Relaxed crystal structures

Ba2ZnSi2O7 (P-421m), relaxed in r2SCAN:
{"group": "P-42_1m", "cell": {"a": 8.2, "c": 5.433}, "sites": [["Ba", "4e", 0.3349, 0.1651, 0.5092], ["Zn", "2a", 0, 0, 0], ["Si", "4e", 0.1371, 0.3629, 0.9585], ["O", "2c", 0.5, 0, 0.1362], ["O", "4e", 0.1404, 0.3596, 0.2534], ["O", "8f", 0.0783, 0.1948, 0.8223]]}

Na2Mg2Si2O7 (P-31m), relaxed in r2SCAN:
{"group": "P-31m", "cell": {"a": 4.987, "c": 6.42}, "sites": [["Na", "2c", "1/3", "2/3", 0], ["Mg", "2d", "1/3", "2/3", 0.5], ["Si", "2e", 0, 0, 0.2551], ["O", "1a", 0, 0, 0], ["O", "6k", 0.3181, 0, 0.3124]]}
